Relaxed structures from a DFT study of an O vacancy near the interface of HfO2/SiO2 on Si(001)

They can include metastable forms and reference structures, such as a clean host or a free molecule. Learned potentials proposed many of the starting structures, and made any amorphous part.

A periodic cell (H4Hf33O129Si122), relaxed in r2SCAN:
288
Lattice="10.8885 0 0 0 10.8885 0 1.0762 -0.3654 37.9438" pbc="T T T"
O 2.828 2.758 0.138
O 8.282 8.133 0.192
Si 4.015 3.874 0.289
Si 9.441 9.274 0.273
Si 1.578 1.744 0.414
Si 1.994 7.064 0.366
Si 4.08 9.414 0.409
Si 7.176 6.979 0.489
Si 7.489 1.81 0.589
Si 9.154 3.595 0.599
Si 0.222 8.154 1.538
Si 2.808 0.074 1.614
Si 8.469 0.035 1.724
Si 5.649 2.801 1.657
Si 3.011 5.486 1.72
Si 5.607 8.213 1.729
Si 0.08 2.785 1.838
Si 8.285 5.404 1.795
Si 4.241 1.406 2.978
Si 9.755 6.818 2.996
Si 1.501 9.555 2.989
Si 7.002 9.595 3.04
Si 1.53 4.185 3.061
Si 4.315 6.835 3.126
Si 9.761 1.325 3.191
Si 6.897 4.132 3.157
Si 5.598 0.054 4.379
Si 8.32 2.737 4.434
Si 2.894 2.77 4.372
Si 0.184 5.517 4.436
Si 2.881 8.221 4.38
Si 8.371 8.194 4.365
Si 0.23 -0.023 4.486
Si 5.616 5.498 4.531
Si 1.57 1.406 5.784
Si 6.945 1.4 5.773
Si 4.213 4.118 5.796
Si 9.695 4.127 5.77
Si 1.53 6.883 5.774
Si 7.021 6.872 5.803
Si 9.698 9.537 5.787
Si 4.246 9.579 5.758
Si 8.324 0.039 7.104
Si 5.598 2.767 7.131
Si 11.062 2.765 7.124
Si 2.871 5.513 7.125
Si 5.62 8.229 7.132
Si 2.912 0.055 7.156
Si 8.354 5.487 7.16
Si 11.054 8.2 7.156
Si 4.27 1.421 8.517
Si 9.669 1.409 8.471
Si 6.951 4.128 8.493
Si 1.517 4.161 8.477
Si 4.245 6.855 8.489
Si 9.699 6.855 8.53
Si 1.524 9.572 8.497
Si 6.983 9.594 8.489
Si 11.008 0.029 9.822
Si 2.911 2.837 9.821
Si 8.297 2.756 9.85
Si 5.646 0.062 9.86
Si 5.598 5.495 9.856
Si 11.055 5.492 9.871
Si 2.899 8.223 9.86
Si 8.316 8.229 9.866
Si 1.514 1.441 11.056
Si 9.631 4.152 11.182
Si 1.53 6.862 11.223
Si 6.928 6.88 11.214
Si 4.307 9.577 11.2
Si 6.964 1.407 11.277
Si 4.259 4.161 11.267
Si 9.649 9.591 11.255
Si 2.925 0.15 12.378
Si 11.013 2.727 12.408
Si 5.615 2.784 12.646
Si 8.287 5.543 12.559
Si 2.914 5.564 12.621
Si 11.044 8.225 12.567
Si 8.262 0.011 12.682
Si 5.616 8.218 12.655
Si 1.464 4.1 13.722
Si 1.617 9.666 13.696
Si 4.208 1.381 13.93
Si 9.713 1.407 13.875
Si 9.648 6.906 13.946
Si 6.951 4.201 13.986
Si 4.186 6.957 14.1
Si 6.932 9.544 14.161
Si 0.46 0.233 15.078
Si 2.531 2.552 15.079
Si 8.665 3.064 15.129
Si 10.869 5.275 15.057
Si 3.209 8.86 15.21
Si 5.028 10.474 15.235
Si 5.792 5.777 15.355
Si 8.139 7.921 15.5
O 1.483 1.403 15.599
O 9.781 4.165 15.648
O 6.973 6.817 15.787
H 0.749 5.932 16.136
O 8.067 2.303 16.435
O 2.961 3.344 16.431
O 11.003 10.228 16.412
H 5.297 0.01 16.639
O 2.409 8.805 16.672
O 5.147 5.301 16.774
O 8.745 8.202 17.013
Si 1.106 9.425 17.437
Si 7.859 2.704 17.984
Si 2.431 3.51 17.951
O 0.995 4.296 17.978
O 9.804 5.986 17.985
O 6.407 3.421 18.084
O 11.146 8.229 18.1
Si 5.277 4.574 18.208
Si 9.675 7.581 18.203
O 9.217 3.496 18.438
O 2.104 2.081 18.59
Si 10.403 4.612 18.61
O 1.569 10.415 18.611
O 3.759 4.152 18.666
O 7.699 1.359 18.819
O 5.901 5.528 19.363
Si 1.707 0.847 19.533
O 9.08 7.849 19.71
O 6.921 9.999 19.886
Si 7.739 0.491 20.165
O 10.661 4.786 20.186
O 9.347 0.282 20.465
O 2.902 0.616 20.591
Si 6.399 5.159 20.873
Si 10.684 1.035 20.988
O 7.847 4.482 21.078
O 4.184 8.195 21.111
Hf 6.065 8.75 21.137
Si 9.276 8.002 21.318
O 7.09 1.214 21.449
O 5.309 4.119 21.519
O 3.294 5.771 21.562
O 6.423 6.65 21.558
Hf 9.723 4.44 21.828
O 10.383 8.978 21.836
O 10.232 2.389 21.898
O 1.745 7.826 22.04
O 2.814 3.193 22.114
O 9.385 6.561 22.109
Si 3.24 7.309 22.074
O 7.902 8.536 22.085
Si 3.87 4.404 22.168
O 11.448 0.286 22.277
Hf 2.961 1.037 22.51
O 5.658 9.951 22.646
O 11.301 4.79 23.157
Hf 0.91 9.196 23.176
Hf 6.767 0.783 23.349
O 2.844 10.024 23.348
Hf 7.592 6.838 23.39
O 4.645 1.416 23.497
O 3.744 7.368 23.686
O 1.719 1.809 23.822
O 3.834 4.618 23.838
O 6.387 5.247 23.779
O 8.663 0.983 23.867
O 8.839 4.878 23.923
Hf 10.564 1.376 23.963
Hf 1.874 3.792 24.178
O 6.075 7.794 24.414
Hf 4.579 9.444 24.372
O 6.585 2.39 24.59
O 0.733 7.747 24.649
Hf 10.475 5.997 24.689
O 8.913 7.485 24.794
O 10.975 10.496 24.816
Hf 4.984 6.068 24.956
Hf 7.405 4.057 25.141
O 6.301 10.495 25.115
O 11.018 2.971 25.254
Hf 4.631 2.198 25.497
O 1.388 5.398 25.499
O 3.885 0.173 25.648
O 2.795 2.955 25.883
O 5.477 4.141 26.043
O 3.631 8.593 26.073
O 6.945 6.031 26.248
Hf 2.069 7.221 26.181
O 3.714 6.038 26.53
O 9.816 5.872 26.584
O 8.632 9.754 26.636
Hf 8.397 7.543 26.759
Hf 10.548 10.376 26.83
O 7.896 3.536 27.028
O 1.275 9.019 27.04
O 1.581 0.674 27.084
O 10.009 1.399 27.052
Hf 1.013 2.596 27.116
Hf 6.742 10.498 27.066
O 5.427 1.458 27.182
Hf 3.046 10.205 27.212
O 6.651 8.503 27.475
Hf 6.557 4.881 27.956
O 9.973 7.821 28.034
O 10.451 3.806 28.222
O 1.817 6.739 28.172
O 2.311 3.61 28.343
Hf 8.95 2.391 28.428
O 7.431 0.888 28.516
Hf 3.355 5.334 28.489
O 4.918 3.793 28.644
O 8.057 6.09 28.61
O 4.91 10.038 28.57
Hf 9.99 5.736 28.755
O 5.182 6.34 28.836
O 10.518 10.269 28.939
Hf 5.723 2.043 29.11
Hf 11.573 8.437 29.117
O 2.447 9.623 29.198
Hf 5.756 8.182 29.256
O 7.351 3.423 29.447
O 0.937 1.772 29.466
O 3.923 1.37 29.837
Hf 2.406 2.832 30.238
O 10.981 6.831 30.2
O 7.36 8.303 30.315
O 9.296 1.845 30.372
O 2.875 5.023 30.377
Hf 3.591 10.341 30.525
Hf 10.85 0.416 30.654
O 9.583 4.571 30.759
O 4.628 8.665 30.905
O 11.538 9.284 31.029
O 5.906 2.467 31.272
Hf 7.963 3.187 31.46
O 2.053 0.784 31.574
O 1.108 3.587 31.686
Si 7.663 8.412 31.897
Si 10.625 4.401 31.97
O 3.549 3.306 32.075
O 7.111 4.91 32.08
O 2.444 7.169 32.184
O 9.085 7.781 32.232
Hf 11.064 7.754 32.218
O 7.46 9.957 32.316
O 9.885 0.133 32.408
Si 4.891 2.55 32.539
Hf 2.558 5.13 32.452
O 7.779 1.69 32.736
O 11.277 5.707 32.658
O 6.46 7.572 32.708
O 3.209 9.789 32.681
O 4.322 1.058 32.919
O 4.733 5.895 32.915
Hf 4.073 7.91 32.941
Si 8.393 0.229 32.998
Si 2.803 0.433 33.011
O 9.771 3.519 33.077
Si 6.387 5.917 33.075
O 5.456 3.3 33.873
O 11.178 8.68 33.961
O 1.942 0.767 34.297
O 2.468 5.188 34.42
O 7.171 5.852 34.504
O 8.2 0.004 34.611
Si 9.972 3.392 34.742
O 3.431 7.604 34.791
O 11.506 2.859 35.078
O 3.48 2.53 35.331
O 8.793 2.453 35.288
O 9.602 4.872 35.27
O 9.266 7.428 35.27
Si 1.955 1.937 35.44
Si 5.105 2.795 35.399
Si 2.461 6.44 35.438
Si 10.755 8.111 35.398
Si 8.469 6.035 35.479
Si 7.783 1.21 35.6
O 6.176 1.563 35.568
O 11.842 6.963 35.747
O 5.421 3.819 36.628
O 10.803 9.21 36.62
O 1.86 1.244 36.901
O 2.898 5.89 36.904
O 7.845 5.977 36.978
O 8.122 0.763 37.104
H 5.801 9.621 37.141
H 10.707 3.652 37.21
O 4.064 7.922 37.876

A periodic cell (H4Hf33O129Si122, charge +2), relaxed in HSE06:
288
Lattice="10.8885 0 0 0 10.8885 0 1.0762 -0.3654 37.9438" pbc="T T T"
O 2.881 2.705 0.109
O 8.341 8.085 0.191
Si 4.051 3.832 0.287
Si 9.476 9.243 0.298
Si 1.627 1.702 0.394
Si 2.022 7.032 0.398
Si 4.12 9.363 0.423
Si 7.224 6.945 0.492
Si 7.526 1.775 0.597
Si 9.19 3.544 0.618
Si 2.844 0.029 1.61
Si 0.255 8.118 1.56
Si 8.488 -0.013 1.731
Si 5.68 2.755 1.658
Si 3.041 5.431 1.723
Si 5.648 8.161 1.735
Si 0.125 2.725 1.83
Si 8.321 5.358 1.796
Si 4.278 1.352 2.976
Si 9.793 6.763 3
Si 1.544 9.51 2.995
Si 7.038 9.536 3.049
Si 1.568 4.122 3.061
Si 4.359 6.772 3.123
Si 9.803 1.267 3.184
Si 6.935 4.079 3.152
Si 5.632 -0.006 4.375
Si 2.932 2.707 4.37
Si 8.359 2.677 4.42
Si 0.22 5.452 4.431
Si 8.409 8.131 4.367
Si 2.923 8.159 4.371
Si 5.653 5.434 4.53
Si 0.266 10.806 4.488
Si 1.61 1.34 5.781
Si 6.988 1.334 5.761
Si 4.254 4.049 5.792
Si 9.734 4.057 5.761
Si 1.575 6.816 5.762
Si 7.061 6.802 5.798
Si 4.287 9.51 5.751
Si 9.741 9.466 5.784
Si 2.951 -0.02 7.146
Si 8.363 -0.033 7.091
Si 0.209 2.692 7.114
Si 5.637 2.692 7.12
Si 2.911 5.443 7.115
Si 8.392 5.411 7.15
Si 0.211 8.124 7.145
Si 5.659 8.156 7.121
Si 4.315 1.338 8.505
Si 9.712 1.326 8.459
Si 6.993 4.044 8.48
Si 1.557 4.083 8.46
Si 4.289 6.779 8.477
Si 9.746 6.772 8.512
Si 1.57 9.493 8.487
Si 7.026 9.517 8.474
Si 11.05 -0.057 9.809
Si 5.69 -0.021 9.848
Si 2.945 2.749 9.797
Si 8.333 2.663 9.833
Si 5.638 5.409 9.838
Si 8.365 8.148 9.837
Si 11.095 5.403 9.856
Si 2.947 8.145 9.85
Si 1.554 1.354 11.042
Si 9.672 4.049 11.159
Si 4.296 4.062 11.236
Si 1.574 6.775 11.197
Si 6.984 6.793 11.175
Si 4.357 9.497 11.194
Si 9.694 9.498 11.237
Si 7.013 1.31 11.27
Si 2.968 0.072 12.37
Si 11.039 2.62 12.4
Si 8.33 5.442 12.517
Si 11.087 8.127 12.543
Si 5.647 2.687 12.616
Si 2.947 5.459 12.581
Si 5.688 8.125 12.62
Si 8.317 -0.094 12.676
Si 1.489 4.006 13.694
Si 1.665 9.565 13.674
Si 4.259 1.294 13.929
Si 9.763 1.288 13.893
Si 6.988 4.104 13.936
Si 9.711 6.772 13.908
Si 4.262 6.832 14.02
Si 7.007 9.422 14.155
Si 2.56 2.474 15.047
Si 0.545 0.127 15.089
Si 8.67 2.957 15.094
Si 10.883 5.132 15.063
Si 3.303 8.714 15.101
Si 5.084 10.353 15.19
Si 5.838 5.673 15.316
Si 8.217 7.749 15.466
O 1.554 1.306 15.617
O 9.774 4.046 15.649
O 7.016 6.698 15.788
H 0.705 5.732 16.222
O 7.992 2.237 16.395
O 2.884 3.348 16.404
O 11.167 10.125 16.476
H 5.302 -0.152 16.62
O 2.523 8.565 16.591
O 5.163 5.219 16.745
O 8.913 7.896 16.979
Si 1.249 9.178 17.349
Si 7.794 2.595 17.94
Si 2.472 3.421 17.941
O 6.389 3.373 18.139
O 11.282 8.053 18.104
Si 5.282 4.543 18.19
Si 9.807 7.399 18.226
O 0.988 3.974 18.269
O 9.959 5.805 18.395
O 2.409 1.848 18.456
O 9.153 3.324 18.452
O 1.879 10.104 18.593
O 7.53 1.21 18.709
O 3.766 4.089 18.661
Si 10.377 4.309 18.876
Si 2.349 0.533 19.253
O 5.862 5.521 19.356
O 9.165 7.942 19.652
O 6.409 9.985 19.834
Si 7.306 0.433 20.073
O 8.854 0.077 20.542
O 10.494 4.17 20.48
O 2.761 0.562 20.74
Si 6.256 5.193 20.904
O 7.693 4.559 21.232
Si 9.111 7.998 21.24
Hf 5.766 8.688 21.159
O 6.688 1.26 21.318
O 3.868 8.25 21.307
O 5.088 4.198 21.475
O 6.204 6.68 21.582
O 3.014 5.846 21.689
O 7.719 8.531 21.925
O 10.062 9.171 21.926
Si 9.49 -0.13 21.983
Hf 9.5 4.455 22.143
O 9.32 6.628 22.052
O 2.642 3.268 22.191
Si 3.698 4.487 22.196
Si 2.9 7.362 22.244
O 1.396 7.874 22.179
O 10.917 0.482 22.415
Hf 2.759 1.215 22.648
O 5.467 9.981 22.645
O 8.513 0.196 23.227
Hf 6.543 0.753 23.224
O 11.191 4.92 23.288
O 2.607 10.117 23.278
O 4.524 1.622 23.418
Hf 7.526 6.912 23.433
Hf 0.77 9.363 23.353
O 9.083 2.876 23.466
O 6.39 5.21 23.712
O 1.357 1.945 23.839
O 3.76 4.695 23.846
O 3.423 7.466 23.872
O 8.77 5.298 24.061
Hf 1.777 3.952 24.303
O 5.897 7.784 24.294
Hf 10.353 1.613 24.444
Hf 4.393 9.453 24.369
O 6.658 2.134 24.688
Hf 10.479 6.211 24.813
O 8.856 7.696 24.804
O 0.705 7.949 24.791
Hf 7.468 3.941 24.933
O 10.78 10.531 24.88
Hf 5 6.006 24.953
O 6.024 10.512 25.131
O 3.529 0.301 25.32
Hf 4.591 2.171 25.494
O 11.061 3.265 25.496
O 1.454 5.615 25.521
O 2.812 3.009 25.865
O 5.545 4.071 25.901
O 6.899 6.125 26.156
Hf 2.218 7.411 26.188
O 3.76 8.835 26.232
O 3.823 6.139 26.551
O 8.43 9.856 26.602
O 9.799 1.416 26.687
O 9.873 6.067 26.688
Hf 8.343 7.666 26.781
O 7.974 3.681 26.859
Hf 10.405 10.295 26.88
O 1.399 0.815 26.995
O 1.356 9.199 27.003
Hf 6.561 10.465 27.083
Hf 2.973 10.557 27.129
O 4.874 1.153 27.259
Hf 1.064 2.749 27.276
O 6.558 8.502 27.519
Hf 6.595 4.943 27.827
O 10.02 8.248 27.837
O 7.281 1.105 28.206
O 10.397 3.849 28.216
O 2.01 6.971 28.182
Hf 8.89 2.407 28.262
O 2.364 3.792 28.359
O 4.959 3.814 28.462
Hf 3.443 5.495 28.545
O 8.059 6.232 28.534
Hf 9.951 5.753 28.79
O 5.292 6.331 28.875
O 10.591 10.48 28.911
Hf 5.662 2.097 29.089
Hf 11.671 8.579 29.053
O 2.609 9.801 29.116
O 5.338 10.197 29.063
O 7.388 3.495 29.317
O 0.985 1.934 29.392
Hf 5.892 8.176 29.415
O 3.892 1.487 29.836
O 10.973 6.953 30.033
O 9.286 1.892 30.203
Hf 2.451 2.948 30.268
O 2.963 5.089 30.404
O 7.522 8.261 30.385
Hf 3.791 10.376 30.51
Hf 10.92 0.55 30.64
O 9.623 4.642 30.738
O 4.606 8.547 30.925
O 11.589 9.372 30.953
O 5.91 2.565 31.176
Hf 7.989 3.251 31.367
O 2.058 0.867 31.537
O 1.133 3.668 31.681
Si 10.651 4.48 31.973
O 7.13 4.947 32.039
Si 7.777 8.428 31.971
O 3.577 3.368 32.087
O 2.47 7.23 32.237
Hf 11.174 7.872 32.236
O 9.921 0.237 32.338
O 9.203 7.821 32.289
O 7.535 9.984 32.304
Si 4.929 2.599 32.496
Hf 2.594 5.197 32.493
O 7.799 1.736 32.601
O 11.315 5.807 32.583
O 3.264 9.84 32.626
O 6.551 7.603 32.746
O 4.369 1.081 32.768
Si 8.432 0.301 32.948
Si 2.834 0.484 32.945
O 4.789 5.958 32.937
Hf 4.114 7.957 33.001
O 9.811 3.585 33.058
Si 6.446 5.944 33.082
O 5.504 3.294 33.841
O 11.219 8.746 33.977
O 2.007 0.794 34.249
O 2.488 5.231 34.43
O 8.26 0.086 34.55
O 7.251 5.837 34.484
Si 10.028 3.423 34.737
O 3.464 7.626 34.824
O 11.555 2.862 35.045
O 8.825 2.5 35.239
O 3.53 2.534 35.282
O 9.684 4.904 35.261
O 9.306 7.453 35.253
Si 2.007 1.94 35.421
Si 5.151 2.796 35.384
Si 10.782 8.147 35.413
O 6.229 1.571 35.528
Si 8.533 6.048 35.481
Si 2.486 6.468 35.474
Si 7.838 1.25 35.588
O 11.87 6.998 35.723
O 5.457 3.8 36.622
O 10.831 9.217 36.646
O 1.919 1.23 36.864
O 2.894 5.886 36.92
O 7.899 5.97 36.964
O 8.189 0.787 37.072
H 5.838 9.562 37.148
H 10.713 3.576 37.209
O 4.102 7.873 37.897

A periodic cell (H4Hf33O129Si122, charge +2), relaxed in HSE06:
288
Lattice="10.8885 0 0 0 10.8885 0 1.0762 -0.3654 37.9438" pbc="T T T"
O 2.855 2.719 0.136
O 8.317 8.094 0.213
Si 4.025 3.847 0.316
Si 9.452 9.252 0.322
Si 1.601 1.719 0.428
Si 2.006 7.051 0.402
Si 4.101 9.384 0.434
Si 7.194 6.961 0.519
Si 7.499 1.787 0.624
Si 9.164 3.557 0.636
Si 2.825 0.044 1.626
Si 0.238 8.131 1.571
Si 5.659 2.773 1.682
Si 3.019 5.453 1.737
Si 8.471 0.003 1.751
Si 8.3 5.373 1.813
Si 5.625 8.184 1.754
Si 0.1 2.748 1.854
Si 4.259 1.367 2.991
Si 9.776 6.778 3.011
Si 1.526 9.524 3.006
Si 1.55 4.145 3.076
Si 4.339 6.791 3.137
Si 7.02 9.555 3.065
Si 9.785 1.284 3.202
Si 6.917 4.097 3.171
Si 5.616 0.014 4.388
Si 2.916 2.727 4.38
Si 8.343 2.696 4.434
Si 0.203 5.473 4.444
Si 8.395 8.15 4.375
Si 2.906 8.179 4.382
Si 5.636 5.456 4.542
Si 0.253 10.823 4.497
Si 1.598 1.358 5.788
Si 6.973 1.353 5.771
Si 4.24 4.068 5.799
Si 9.721 4.076 5.77
Si 1.56 6.836 5.771
Si 7.049 6.822 5.806
Si 4.273 9.528 5.76
Si 9.727 9.485 5.79
Si 8.353 -0.012 7.094
Si 5.626 2.714 7.125
Si 11.087 2.713 7.119
Si 2.899 5.463 7.118
Si 5.648 8.177 7.126
Si 2.94 0 7.152
Si 8.382 5.432 7.155
Si 11.087 8.146 7.151
Si 9.702 1.348 8.46
Si 4.305 1.359 8.506
Si 1.548 4.104 8.461
Si 6.985 4.066 8.483
Si 4.28 6.797 8.476
Si 9.737 6.793 8.515
Si 1.56 9.513 8.49
Si 7.017 9.538 8.474
Si 5.686 0.002 9.845
Si 11.041 -0.034 9.807
Si 8.33 2.688 9.833
Si 2.939 2.772 9.795
Si 5.632 5.431 9.836
Si 2.939 8.163 9.846
Si 8.357 8.171 9.835
Si 11.089 5.425 9.855
Si 1.547 1.377 11.034
Si 4.293 4.083 11.231
Si 9.67 4.074 11.159
Si 1.569 6.795 11.195
Si 6.979 6.816 11.17
Si 4.353 9.514 11.179
Si 9.686 9.522 11.233
Si 7.011 1.334 11.264
Si 2.966 0.089 12.347
Si 11.042 2.645 12.396
Si 8.329 5.472 12.512
Si 11.081 8.152 12.534
Si 5.649 2.712 12.609
Si 2.946 5.479 12.575
Si 5.684 8.15 12.61
Si 8.312 -0.066 12.671
Si 1.497 4.025 13.693
Si 1.663 9.59 13.654
Si 4.261 1.303 13.9
Si 9.761 1.316 13.884
Si 6.992 4.131 13.928
Si 9.706 6.805 13.904
Si 4.264 6.854 14.007
Si 6.998 9.451 14.142
Si 2.578 2.478 15.026
Si 10.891 5.165 15.044
Si 0.545 0.154 15.067
Si 8.677 2.989 15.087
Si 3.293 8.728 15.079
Si 5.072 10.371 15.179
Si 5.848 5.704 15.303
Si 8.21 7.797 15.457
O 1.559 1.325 15.606
O 9.786 4.077 15.637
O 7.024 6.729 15.78
H 0.733 5.782 16.179
O 7.998 2.274 16.39
O 2.976 3.306 16.389
O 11.157 10.147 16.445
H 5.285 -0.125 16.608
O 2.496 8.558 16.557
O 5.174 5.245 16.727
O 8.886 7.994 16.975
Si 1.242 9.206 17.319
Si 7.826 2.645 17.936
Si 2.506 3.443 17.904
O 6.424 3.425 18.145
O 1.019 4.03 18.124
O 11.261 8.118 18.11
Si 5.301 4.582 18.177
O 9.957 5.847 18.212
Si 9.793 7.444 18.191
O 9.197 3.366 18.423
O 2.387 1.903 18.504
O 1.912 10.142 18.525
O 3.788 4.116 18.643
O 7.588 1.269 18.726
Si 10.423 4.387 18.746
Si 2.441 0.535 19.204
O 5.859 5.58 19.335
O 9.172 7.869 19.668
O 6.509 9.988 19.773
Si 7.397 0.431 20.055
O 10.607 4.361 20.339
O 8.954 0.042 20.482
O 2.994 0.472 20.647
Si 6.285 5.239 20.87
O 3.933 8.25 21.051
Hf 5.818 8.73 21.105
O 7.736 4.631 21.155
O 6.783 1.196 21.337
Si 9.147 7.973 21.256
O 5.154 4.228 21.476
O 3.05 5.841 21.531
O 6.218 6.715 21.581
Si 9.615 -0.185 21.905
O 7.761 8.537 21.924
O 10.138 9.116 21.913
Hf 9.579 4.448 21.989
O 2.755 3.214 22.057
Si 3.715 4.503 22.113
O 9.364 6.643 22.129
Si 3.026 7.375 22.061
O 1.539 7.951 22.083
O 11.095 0.353 22.309
Hf 2.942 1.188 22.531
O 5.497 9.961 22.634
O 9.516 2.684 22.851
O 8.69 0.191 23.186
O 11.235 4.907 23.234
Hf 6.682 0.726 23.259
Hf 7.517 6.888 23.407
Hf 0.903 9.322 23.35
O 2.726 10.168 23.39
O 4.615 1.54 23.5
O 3.627 7.457 23.633
O 1.525 1.884 23.711
O 6.332 5.28 23.744
O 3.684 4.732 23.769
O 8.74 5.123 24.006
Hf 10.489 1.533 24.105
Hf 1.776 3.898 24.258
O 5.972 7.804 24.409
Hf 4.519 9.443 24.416
O 6.892 2.231 24.562
Hf 10.419 6.135 24.733
O 0.721 7.854 24.731
O 8.836 7.611 24.805
Hf 4.903 6.064 24.909
O 10.873 10.537 24.876
Hf 7.353 4.063 25.103
O 6.253 10.504 25.078
O 11.042 3.056 25.375
Hf 4.603 2.195 25.52
O 1.35 5.479 25.532
O 3.851 0.165 25.641
O 2.781 2.924 25.841
O 5.417 4.081 25.809
O 3.602 8.611 26.101
O 6.885 6.05 26.253
Hf 2.059 7.251 26.267
O 3.711 6.042 26.534
O 9.801 5.976 26.613
O 8.582 9.827 26.662
Hf 8.37 7.618 26.797
Hf 10.511 10.392 26.909
O 9.963 1.434 27.024
O 7.84 3.6 27.008
O 1.558 0.692 27.094
O 1.28 9.061 27.094
Hf 6.682 10.549 27.077
O 5.383 1.475 27.19
Hf 1.018 2.611 27.236
Hf 3.028 10.238 27.258
O 6.63 8.552 27.493
Hf 6.613 4.988 27.993
O 9.978 7.922 28.038
O 10.423 3.863 28.232
O 1.853 6.787 28.23
Hf 8.923 2.442 28.435
O 2.355 3.644 28.353
O 7.39 0.958 28.504
O 4.964 3.868 28.549
Hf 3.392 5.373 28.534
O 4.904 10.079 28.549
O 8.071 6.19 28.635
Hf 10.002 5.8 28.795
O 5.195 6.397 28.865
O 10.515 10.337 28.977
Hf 5.724 2.131 29.122
Hf 11.576 8.504 29.172
O 2.452 9.69 29.241
Hf 5.75 8.246 29.296
O 0.934 1.841 29.442
O 7.368 3.496 29.451
O 3.931 1.437 29.834
O 10.982 6.885 30.206
Hf 2.401 2.884 30.284
O 7.356 8.357 30.332
O 9.293 1.901 30.351
O 2.907 5.022 30.395
Hf 3.603 10.42 30.571
Hf 10.846 0.483 30.694
O 9.592 4.631 30.776
O 4.637 8.751 30.924
O 11.509 9.341 31.058
O 5.893 2.548 31.26
Hf 7.967 3.252 31.494
O 2.038 0.851 31.575
O 1.101 3.645 31.696
Si 7.665 8.458 31.916
Si 10.624 4.458 31.999
O 3.538 3.339 32.103
O 7.1 4.962 32.093
O 2.458 7.212 32.201
O 9.089 7.829 32.23
Hf 11.061 7.813 32.281
O 7.463 10.003 32.318
O 9.869 0.204 32.408
Si 4.889 2.587 32.547
Hf 2.568 5.182 32.497
O 7.761 1.729 32.711
O 11.286 5.764 32.667
O 6.462 7.618 32.721
O 3.172 9.836 32.671
O 4.318 1.074 32.85
O 4.738 5.954 32.937
Si 8.378 0.278 33.01
Si 2.789 0.482 33.02
Hf 4.072 7.961 32.991
O 9.769 3.567 33.088
Si 6.392 5.968 33.103
O 5.453 3.304 33.886
O 11.151 8.731 34.002
O 1.935 0.81 34.297
O 2.476 5.234 34.438
O 7.178 5.894 34.518
O 8.193 0.043 34.609
Si 9.975 3.417 34.771
O 3.427 7.64 34.811
O 11.51 2.885 35.086
O 3.484 2.541 35.322
O 8.794 2.469 35.276
O 9.597 4.894 35.282
O 9.268 7.447 35.286
Si 5.107 2.802 35.425
Si 10.745 8.14 35.444
Si 1.957 1.961 35.467
Si 8.47 6.059 35.511
Si 2.461 6.474 35.475
Si 7.788 1.233 35.626
O 6.182 1.574 35.568
O 11.842 6.992 35.737
O 5.425 3.814 36.651
O 10.807 9.216 36.669
O 1.876 1.247 36.907
O 2.887 5.906 36.922
O 7.847 5.984 36.997
O 8.138 0.782 37.114
H 10.688 3.594 37.229
H 5.821 9.582 37.161
O 4.085 7.895 37.903
